Relaxed structures: Fm-3m CdF2(110) on I-42d CaGeN2(110)

4 cells of CdF2(110) on 3 of CaGeN2(110), with [1-10] along [1-10]; the film is strained by +1.1% and −1.5% in the plane and +0.1% along its normal. The learned potential PET-MAD placed the film on the substrate, for up to three pairs of terminations. DFT then relaxed up to 6 Å on each side of the interface, with the rest of the substrate held and the rest of the film rigid, and the same atoms of each slab alone.

The interface (30 Ca, 40 Cd, 80 F, 30 Ge and 60 N atoms), relaxed in r2SCAN+rVV10:
240
Lattice="-5.6585 5.2024 0 -4.3451 -10.4047 0 0 0 50.4" pbc="T T F"
N -5.556 -5.267 6.748
N -5.994 -0.065 6.748
N -0.773 -0.065 6.748
Ca -4.687 -7.963 6.874
Ca -5.125 -2.761 6.874
Ca -5.562 2.442 6.874
Ge -7.168 -5.051 7.384
Ge -7.606 0.151 7.384
Ge -2.385 0.151 7.384
N -8.142 -3.507 7.479
N -2.921 -3.507 7.479
N -3.359 1.696 7.479
N -7.731 -6.071 8.78
N -8.168 -0.868 8.78
N -2.948 -0.868 8.78
Ca -9.875 -5.144 8.975
Ca -4.654 -5.144 8.975
Ge -7.623 -2.608 9.037
Ge -2.403 -2.608 9.037
Ca -5.092 0.058 8.975
Ge -2.841 2.594 9.037
N -5.388 -8.238 9.273
N -5.826 -3.035 9.273
N -6.264 2.167 9.273
N -8.441 -3.062 10.637
N -3.22 -3.062 10.637
N -3.658 2.141 10.637
Ge -4.565 -7.796 10.908
Ge -5.003 -2.594 10.908
Ge -5.441 2.609 10.908
Ca -7.34 -5.18 10.96
Ca -7.777 0.023 10.96
Ca -2.557 0.023 10.96
N -5.146 -6.057 11.219
N -5.584 -0.855 11.219
N -0.363 -0.855 11.219
N -4.938 -8.66 12.53
N -5.376 -3.457 12.53
N -5.814 1.745 12.53
Ge -4.783 -5.202 12.835
Ca -7.612 -2.601 12.835
Ca -2.392 -2.601 12.835
Ge -5.221 0 12.835
Ge 0 0 12.835
Ca -2.829 2.601 12.835
N -8.215 -5.647 13.139
N -2.994 -5.647 13.139
N -3.432 -0.444 13.139
N -5.605 -5.647 14.452
N -6.043 -0.444 14.452
N -0.822 -0.444 14.452
Ca -4.564 -7.804 14.756
Ge -7.393 -5.202 14.756
Ge -2.173 -5.202 14.756
Ca -5.002 -2.601 14.756
Ge -2.61 0 14.756
Ca -5.44 2.601 14.756
N -7.986 -3.457 15.06
N -2.765 -3.457 15.06
N -3.203 1.745 15.06
N -7.767 -6.059 16.373
N -2.546 -6.059 16.373
N -2.984 -0.856 16.373
Ca -4.783 -5.202 16.678
Ge -7.612 -2.601 16.678
Ge -2.392 -2.601 16.678
Ca -5.221 0 16.678
Ca 0 0 16.678
Ge -2.829 2.601 16.678
N -5.386 -8.248 16.982
N -5.824 -3.046 16.982
N -6.261 2.157 16.982
N -8.434 -3.046 18.295
N -3.213 -3.046 18.295
N -3.651 2.157 18.295
Ge -4.564 -7.804 18.599
Ca -7.393 -5.202 18.599
Ca -2.173 -5.202 18.599
Ge -5.002 -2.601 18.599
Ca -2.61 0 18.599
Ge -5.44 2.601 18.599
N -5.157 -6.059 18.904
N -5.595 -0.856 18.904
N -0.374 -0.856 18.904
N -4.949 -8.629 20.221
N -5.841 1.699 20.181
N -5.316 -3.436 20.256
Ge -4.372 -10.365 20.499
Ca -7.149 -7.779 20.472
Ge -4.793 -5.191 20.533
Ca -2.384 -2.642 20.469
Ca -7.486 -2.54 20.547
Ge -5.234 -0.034 20.539
N -8.247 -5.626 20.772
N -3.455 -0.537 20.765
N -3.018 -5.662 20.912
N -5.676 -5.661 22.128
N -0.848 -0.415 22.098
N -6.041 -0.54 22.163
Ca -4.384 -7.563 22.411
Ge -7.439 -5.189 22.36
Ge -2.642 -0.099 22.365
Ca -5.491 2.664 22.353
Ge -7.782 0.027 22.505
Ca -4.722 -2.544 22.583
N -3.401 1.596 22.58
N -2.433 -3.386 22.741
N -8.102 -3.512 22.789
Ge -7.069 -7.778 23.849
N -7.841 -6.146 23.921
N -3.114 -0.941 23.948
N -2.621 -6.088 24.094
Ge -7.455 -2.542 24.211
Ca -4.31 -10.283 24.263
Ge -2.086 -2.417 24.289
N -5.478 -8.14 24.534
N -5.796 -3.092 24.545
Ca -5.076 0.231 24.544
N -5.994 2.604 24.64
Ca -5.536 -5.528 24.771
F -2.978 -3.199 25.784
F -8.108 -2.682 26.04
Cd -2.532 -5.465 26.315
F -4.004 1.224 26.341
Cd -4.871 3.402 26.352
F -9.515 -4.742 26.493
Cd -5.271 -2.737 26.539
F -5.961 -0.494 26.519
Cd -1.753 1.325 26.512
F -6.903 -6.725 26.569
F -1.648 -0.946 26.574
F -4.703 -5.043 26.764
F -1.789 -4.266 28.221
F -3.19 -6.47 28.292
F -6.36 -3.624 28.33
Cd -8.649 -3.498 28.3
F -4.399 -1.82 28.317
F -5.23 -8.185 28.367
Cd -5.89 -5.993 28.433
Cd -2.15 -2.033 28.388
Cd -5.022 0.503 28.37
F -5.514 2.721 28.377
F -2.77 0.304 28.501
F -8.114 -5.643 28.573
Cd -2.578 -5.384 30.208
F -4.881 -5.051 30.208
F -5.944 -0.495 30.184
F -6.686 -7.014 30.329
F -9.582 -4.354 30.298
F -3.117 -3.1 30.276
Cd -5.426 -2.769 30.274
F -7.706 -2.46 30.325
F -1.308 -1.146 30.288
Cd -1.835 1.162 30.312
F -4.196 1.486 30.33
Cd -4.676 3.752 30.315
F -5.283 -8.288 32.175
F -3.492 -6.34 32.174
Cd -5.803 -6.015 32.175
F -8.112 -5.687 32.175
F -6.321 -3.739 32.174
Cd -8.632 -3.414 32.175
Cd -2.216 -2.114 32.175
F -4.525 -1.785 32.175
F -2.734 0.163 32.174
Cd -5.045 0.488 32.175
F -7.354 0.816 32.175
F -5.563 2.764 32.174
F -6.7 -6.99 34.078
Cd -2.595 -5.365 34.078
F -4.904 -5.036 34.079
F -9.53 -4.389 34.078
F -3.113 -3.088 34.078
Cd -5.424 -2.764 34.078
F -7.733 -2.435 34.079
F -1.316 -1.135 34.079
F -5.942 -0.487 34.078
Cd -1.837 1.138 34.078
F -4.146 1.467 34.079
Cd -4.666 3.739 34.078
F -5.283 -8.288 35.982
F -3.492 -6.34 35.982
Cd -5.803 -6.015 35.982
F -8.112 -5.687 35.982
F -6.321 -3.739 35.982
Cd -8.632 -3.414 35.982
Cd -2.216 -2.114 35.982
F -4.525 -1.785 35.982
F -2.734 0.163 35.982
Cd -5.045 0.488 35.982
F -7.354 0.816 35.982
F -5.563 2.764 35.982
F -6.7 -6.99 37.885
Cd -2.595 -5.365 37.886
F -4.904 -5.036 37.886
F -9.53 -4.389 37.885
F -3.113 -3.088 37.885
Cd -5.424 -2.764 37.886
F -7.733 -2.435 37.886
F -1.316 -1.135 37.886
F -5.942 -0.487 37.885
Cd -1.837 1.138 37.886
F -4.146 1.467 37.886
Cd -4.666 3.739 37.886
F -5.286 -8.292 39.786
F -3.492 -6.339 39.786
Cd -5.804 -6.016 39.753
F -8.116 -5.691 39.786
F -6.321 -3.737 39.786
Cd -8.633 -3.414 39.753
Cd -2.217 -2.114 39.753
F -4.529 -1.789 39.786
F -2.734 0.164 39.786
Cd -5.046 0.487 39.753
F -7.358 0.812 39.786
F -5.563 2.765 39.786
F -6.716 -7.01 41.634
F -4.891 -5.02 41.632
F -9.545 -4.409 41.634
F -3.129 -3.108 41.634
F -7.721 -2.419 41.632
F -1.304 -1.119 41.632
F -5.958 -0.507 41.634
F -4.133 1.483 41.632
Cd -2.597 -5.366 41.761
Cd -5.426 -2.765 41.761
Cd -1.839 1.137 41.761
Cd -4.668 3.738 41.761
Cd -5.804 -6.015 43.425
Cd -8.633 -3.414 43.425
Cd -2.217 -2.113 43.425
Cd -5.046 0.488 43.425
F -5.237 -8.248 43.607
F -3.542 -6.385 43.611
F -8.066 -5.647 43.607
F -6.371 -3.784 43.611
F -4.479 -1.745 43.607
F -2.784 0.118 43.611
F -7.308 0.857 43.607
F -5.613 2.719 43.611

The strained slab of Fm-3m CdF2(110) alone (40 Cd and 80 F atoms), relaxed in r2SCAN+rVV10:
120
Lattice="-5.6585 5.2024 0 -4.3451 -10.4047 0 0 0 30.24" pbc="T T F"
F -6.785 -7.076 6.553
F -4.899 -5.032 6.555
F -9.614 -4.476 6.552
F -3.197 -3.175 6.553
F -7.729 -2.43 6.553
F -1.315 -1.13 6.553
F -6.026 -0.574 6.553
F -4.143 1.471 6.55
Cd -2.633 -5.404 6.726
Cd -5.463 -2.803 6.726
Cd -1.876 1.1 6.725
Cd -4.706 3.701 6.725
Cd -5.843 -6.054 8.405
Cd -8.672 -3.453 8.403
Cd -2.256 -2.152 8.404
Cd -5.084 0.45 8.403
F -5.31 -8.313 8.511
F -3.545 -6.396 8.512
F -8.14 -5.712 8.511
F -6.375 -3.795 8.512
F -4.552 -1.809 8.512
F -2.787 0.107 8.511
F -7.381 0.792 8.512
F -5.618 2.709 8.511
F -6.74 -7.03 10.362
Cd -2.634 -5.403 10.398
F -4.946 -5.079 10.362
F -9.568 -4.428 10.361
F -3.151 -3.126 10.362
Cd -5.463 -2.802 10.398
F -7.776 -2.478 10.36
F -1.36 -1.178 10.362
F -5.98 -0.525 10.361
Cd -1.876 1.1 10.398
F -4.188 1.424 10.362
Cd -4.706 3.701 10.398
F -5.322 -8.327 12.267
F -3.532 -6.379 12.266
Cd -5.843 -6.054 12.267
F -8.152 -5.725 12.267
F -6.361 -3.777 12.266
Cd -8.672 -3.453 12.267
Cd -2.255 -2.152 12.267
F -4.564 -1.824 12.267
F -2.774 0.124 12.266
Cd -5.085 0.449 12.267
F -7.394 0.778 12.267
F -5.603 2.726 12.266
F -6.74 -7.029 14.17
Cd -2.634 -5.404 14.17
F -4.943 -5.075 14.171
F -9.569 -4.428 14.17
F -3.153 -3.127 14.17
Cd -5.463 -2.803 14.17
F -7.773 -2.474 14.171
F -1.356 -1.173 14.171
F -5.982 -0.526 14.17
Cd -1.876 1.099 14.17
F -4.185 1.428 14.171
Cd -4.706 3.7 14.17
F -5.322 -8.327 16.074
F -3.532 -6.379 16.073
Cd -5.843 -6.054 16.074
F -8.152 -5.725 16.074
F -6.361 -3.777 16.073
Cd -8.672 -3.453 16.074
Cd -2.255 -2.152 16.074
F -4.564 -1.824 16.074
F -2.774 0.124 16.073
Cd -5.085 0.449 16.074
F -7.394 0.778 16.074
F -5.603 2.726 16.073
F -6.74 -7.029 17.977
Cd -2.634 -5.404 17.977
F -4.943 -5.075 17.978
F -9.569 -4.428 17.977
F -3.153 -3.127 17.977
Cd -5.463 -2.803 17.977
F -7.773 -2.474 17.978
F -1.356 -1.173 17.978
F -5.982 -0.526 17.977
Cd -1.876 1.099 17.977
F -4.185 1.428 17.978
Cd -4.706 3.7 17.977
Cd -5.844 -6.054 19.845
Cd -8.673 -3.453 19.845
Cd -2.257 -2.152 19.845
Cd -5.086 0.449 19.845
F -5.326 -8.331 19.878
F -3.531 -6.377 19.878
F -8.155 -5.73 19.878
F -6.361 -3.776 19.878
F -4.568 -1.828 19.878
F -2.773 0.125 19.878
F -7.397 0.773 19.878
F -5.603 2.727 19.878
F -6.756 -7.049 21.726
F -4.931 -5.059 21.724
F -9.585 -4.447 21.726
F -3.169 -3.147 21.726
F -7.76 -2.458 21.724
F -1.344 -1.157 21.724
F -5.998 -0.546 21.726
F -4.173 1.444 21.724
Cd -2.636 -5.405 21.853
Cd -5.466 -2.804 21.853
Cd -1.879 1.098 21.853
Cd -4.708 3.699 21.853
Cd -5.844 -6.054 23.517
Cd -8.673 -3.453 23.517
Cd -2.256 -2.152 23.517
Cd -5.086 0.449 23.517
F -5.277 -8.286 23.699
F -3.581 -6.423 23.703
F -8.106 -5.685 23.699
F -6.411 -3.822 23.703
F -4.519 -1.784 23.699
F -2.823 0.079 23.703
F -7.348 0.818 23.699
F -5.653 2.681 23.703
